Relaxed structures: R-3c Ga2O3(01-12) on F-43m BAs(110)

2 cells of Ga2O3(01-12) on 3 of BAs(110), with [2-1-10] along [001]; the film is strained by −4.1% and −4.7% in the plane and +5.6% along its normal. The learned potential PET-MAD placed the film on the substrate, for up to three pairs of terminations. DFT then relaxed up to 6 Å on each side of the interface, with the rest of the substrate held and the rest of the film rigid, and the same atoms of each slab alone.

The interface (42 As, 42 B, 40 Ga and 60 O atoms), relaxed in r2SCAN+rVV10:
184
Lattice="0 4.7805 0 -10.1409 0 0 0 0 56" pbc="T T F"
As -6.764 1.116 7.097
As -3.384 1.116 7.097
As -0.003 1.116 7.097
B -8.454 2.119 7.624
B -5.073 2.119 7.624
B -1.693 2.119 7.624
As -8.451 3.611 8.938
As -5.071 3.611 8.938
As -1.69 3.611 8.938
B -6.762 4.776 8.923
B -3.381 4.776 8.923
B -0.001 4.776 8.923
As -10.138 1.188 10.624
As -6.758 1.188 10.624
As -3.378 1.188 10.624
B -8.448 2.383 10.641
B -5.068 2.383 10.641
B -1.688 2.383 10.641
B -6.761 0 12.317
B -3.38 0 12.317
B 0 0 12.317
As -8.451 3.585 12.317
As -5.07 3.585 12.317
As -1.69 3.585 12.317
As -6.761 1.195 14.007
As -3.38 1.195 14.007
As 0 1.195 14.007
B -8.451 2.39 14.007
B -5.07 2.39 14.007
B -1.69 2.39 14.007
B -6.761 0 15.697
B -3.38 0 15.697
B 0 0 15.697
As -8.451 3.585 15.697
As -5.07 3.585 15.697
As -1.69 3.585 15.697
As -6.761 1.195 17.387
As -3.38 1.195 17.387
As 0 1.195 17.387
B -8.451 2.39 17.387
B -5.07 2.39 17.387
B -1.69 2.39 17.387
B -6.761 0 19.077
B -3.38 0 19.077
B 0 0 19.077
As -8.451 3.585 19.077
As -5.07 3.585 19.077
As -1.69 3.585 19.077
As -6.761 1.195 20.767
As -3.38 1.195 20.767
As 0 1.195 20.767
B -8.451 2.39 20.767
B -5.07 2.39 20.767
B -1.69 2.39 20.767
B -6.761 0 22.457
B -3.38 0 22.457
B 0 0 22.457
As -8.451 3.585 22.457
As -5.07 3.585 22.457
As -1.69 3.585 22.457
As -6.761 1.195 24.148
As -3.38 1.195 24.148
As 0 1.195 24.148
B -8.451 2.39 24.148
B -5.07 2.39 24.148
B -1.69 2.39 24.148
As -8.445 3.591 25.816
As -1.703 3.592 25.796
B -10.139 4.755 25.814
B -6.751 0.01 25.863
B -3.392 0.005 25.856
As -5.065 3.584 25.861
B -1.671 2.35 27.406
As -0.009 1.184 27.465
B -8.48 2.361 27.457
As -6.769 1.233 27.558
As -3.378 1.19 27.578
B -5.069 2.424 27.591
As -1.563 3.483 29.051
As -8.493 3.591 29.066
B -10.131 0.08 29.209
B -3.062 0.016 29.326
B -6.901 0.062 29.274
As -5.18 3.621 29.323
O -10.086 0.751 30.528
O -7.249 0.646 30.564
O -2.649 0.604 30.558
Ga -1.389 2.06 30.972
Ga -6.236 2.18 31.085
Ga -8.789 4.224 31.406
O -4.795 1.171 31.581
Ga -3.874 4.383 31.686
O -2.663 2.93 32.239
O -0.118 3.193 32.199
O -7.666 2.832 32.287
O -5.237 3.421 32.521
Ga -9.123 1.94 33.205
Ga -4.228 1.904 33.241
Ga -1.469 4.123 33.263
O -8.414 0.201 33.362
Ga -6.595 4.276 33.385
O -0.73 1.038 33.509
O -3.251 0.272 33.565
O -5.928 1.133 33.827
O -9.315 2.607 34.962
O -1.688 3.473 35.015
O -4.227 2.619 35.067
O -6.816 3.548 35.118
Ga -0.964 1.771 35.271
Ga -3.486 4.303 35.33
Ga -8.577 4.282 35.358
Ga -6.019 1.872 35.486
O -9.98 0.41 36.202
O -2.358 0.905 36.218
O -4.881 0.403 36.293
O -7.474 0.929 36.251
Ga -8.849 1.839 37.109
Ga -3.779 1.839 37.109
Ga -6.316 4.269 37.107
Ga -1.245 4.269 37.107
O -5.577 2.579 37.428
O -0.506 2.579 37.428
O -8.114 3.531 37.433
O -3.044 3.531 37.433
O -6.454 0.191 38.898
O -1.383 0.191 38.898
O -8.99 1.142 38.898
O -3.919 1.142 38.898
Ga -5.715 1.884 39.223
Ga -0.645 1.884 39.223
Ga -8.251 4.235 39.223
Ga -3.18 4.235 39.223
O -7.13 2.798 40.083
O -2.059 2.798 40.083
O -9.663 3.316 40.083
O -4.593 3.316 40.083
Ga -8.543 1.879 40.942
Ga -3.472 1.879 40.942
Ga -6.005 4.229 40.944
Ga -0.935 4.229 40.944
O -7.804 0.189 41.263
O -2.733 0.189 41.263
O -5.27 1.141 41.268
O -0.2 1.141 41.268
O -8.68 2.582 42.733
O -3.61 2.582 42.733
O -6.146 3.533 42.733
O -1.076 3.533 42.733
Ga -5.407 1.845 43.058
Ga -0.336 1.845 43.058
Ga -7.942 4.275 43.058
Ga -2.872 4.275 43.058
O -9.356 0.408 43.917
O -4.286 0.408 43.917
O -6.819 0.926 43.918
O -1.749 0.926 43.918
Ga -8.23 1.846 44.772
Ga -3.16 1.846 44.772
Ga -5.695 4.27 44.774
Ga -0.625 4.27 44.774
O -10.022 2.585 45.114
O -4.951 2.585 45.114
O -7.486 3.531 45.115
O -2.415 3.531 45.115
O -5.814 0.202 46.546
O -0.743 0.202 46.546
O -8.348 1.133 46.544
O -3.278 1.133 46.544
Ga -5.081 1.914 46.925
Ga -0.011 1.914 46.925
Ga -7.617 4.201 46.925
Ga -2.547 4.201 46.925
O -6.52 2.773 47.791
O -1.45 2.773 47.791
O -9.057 3.34 47.788
O -3.986 3.34 47.788
Ga -7.918 1.71 48.472
Ga -2.847 1.71 48.472
Ga -5.383 4.405 48.472
Ga -0.312 4.405 48.472
O -7.101 0.132 48.912
O -2.031 0.132 48.912
O -9.634 1.2 48.915
O -4.564 1.2 48.915

The strained slab of R-3c Ga2O3(01-12) alone (40 Ga and 60 O atoms), relaxed in r2SCAN+rVV10:
100
Lattice="0 4.7805 0 -10.1409 0 0 0 0 30.72" pbc="T T F"
O -7.146 0.108 6.551
O -2.076 0.108 6.551
O -9.681 1.164 6.551
O -4.61 1.164 6.551
Ga -6.33 1.684 6.974
Ga -1.26 1.685 6.975
Ga -8.865 4.368 6.975
Ga -3.795 4.368 6.975
O -7.735 2.745 7.655
O -2.666 2.745 7.656
O -5.2 3.306 7.655
O -0.13 3.307 7.656
Ga -9.174 1.878 8.518
Ga -4.104 1.878 8.518
Ga -6.638 4.174 8.518
Ga -1.568 4.174 8.518
O -8.445 0.169 8.904
O -3.374 0.169 8.904
O -5.91 1.103 8.905
O -0.839 1.102 8.904
O -9.301 2.553 10.326
O -4.23 2.553 10.326
O -6.766 3.5 10.327
O -1.696 3.499 10.327
Ga -6.021 1.816 10.672
Ga -0.951 1.815 10.672
Ga -8.558 4.237 10.672
Ga -3.487 4.237 10.672
O -9.969 0.378 11.53
O -4.898 0.378 11.53
O -7.434 0.895 11.529
O -2.363 0.895 11.53
Ga -8.844 1.81 12.383
Ga -3.773 1.81 12.383
Ga -6.31 4.241 12.381
Ga -1.24 4.241 12.381
O -5.571 2.551 12.702
O -0.501 2.551 12.702
O -8.108 3.503 12.707
O -3.038 3.503 12.707
O -6.448 0.163 14.172
O -1.378 0.163 14.172
O -8.985 1.114 14.172
O -3.914 1.114 14.172
Ga -5.71 1.856 14.497
Ga -0.64 1.856 14.497
Ga -8.245 4.207 14.497
Ga -3.175 4.207 14.497
O -7.124 2.769 15.356
O -2.054 2.769 15.356
O -9.658 3.288 15.357
O -4.587 3.288 15.357
Ga -8.537 1.851 16.216
Ga -3.466 1.851 16.216
Ga -6 4.201 16.218
Ga -0.929 4.201 16.218
O -7.798 0.161 16.537
O -2.728 0.161 16.537
O -5.265 1.113 16.542
O -0.194 1.113 16.542
O -8.675 2.553 18.007
O -3.604 2.553 18.007
O -6.141 3.504 18.007
O -1.07 3.504 18.007
Ga -5.401 1.817 18.332
Ga -0.331 1.817 18.332
Ga -7.937 4.246 18.332
Ga -2.866 4.246 18.332
O -9.351 0.379 19.191
O -4.28 0.379 19.191
O -6.814 0.897 19.192
O -1.743 0.897 19.192
Ga -8.225 1.818 20.046
Ga -3.154 1.818 20.046
Ga -5.69 4.242 20.048
Ga -0.62 4.242 20.048
O -10.016 2.556 20.388
O -4.946 2.556 20.388
O -7.48 3.502 20.389
O -2.41 3.502 20.389
O -5.808 0.173 21.82
O -0.738 0.173 21.82
O -8.343 1.104 21.817
O -3.272 1.104 21.817
Ga -5.076 1.885 22.198
Ga -0.006 1.885 22.198
Ga -7.612 4.173 22.199
Ga -2.541 4.173 22.199
O -6.515 2.745 23.065
O -1.444 2.745 23.065
O -9.051 3.311 23.062
O -3.981 3.311 23.062
Ga -7.912 1.681 23.746
Ga -2.842 1.681 23.746
Ga -5.377 4.376 23.746
Ga -0.307 4.376 23.746
O -7.096 0.103 24.186
O -2.025 0.103 24.186
O -9.629 1.172 24.189
O -4.558 1.172 24.189
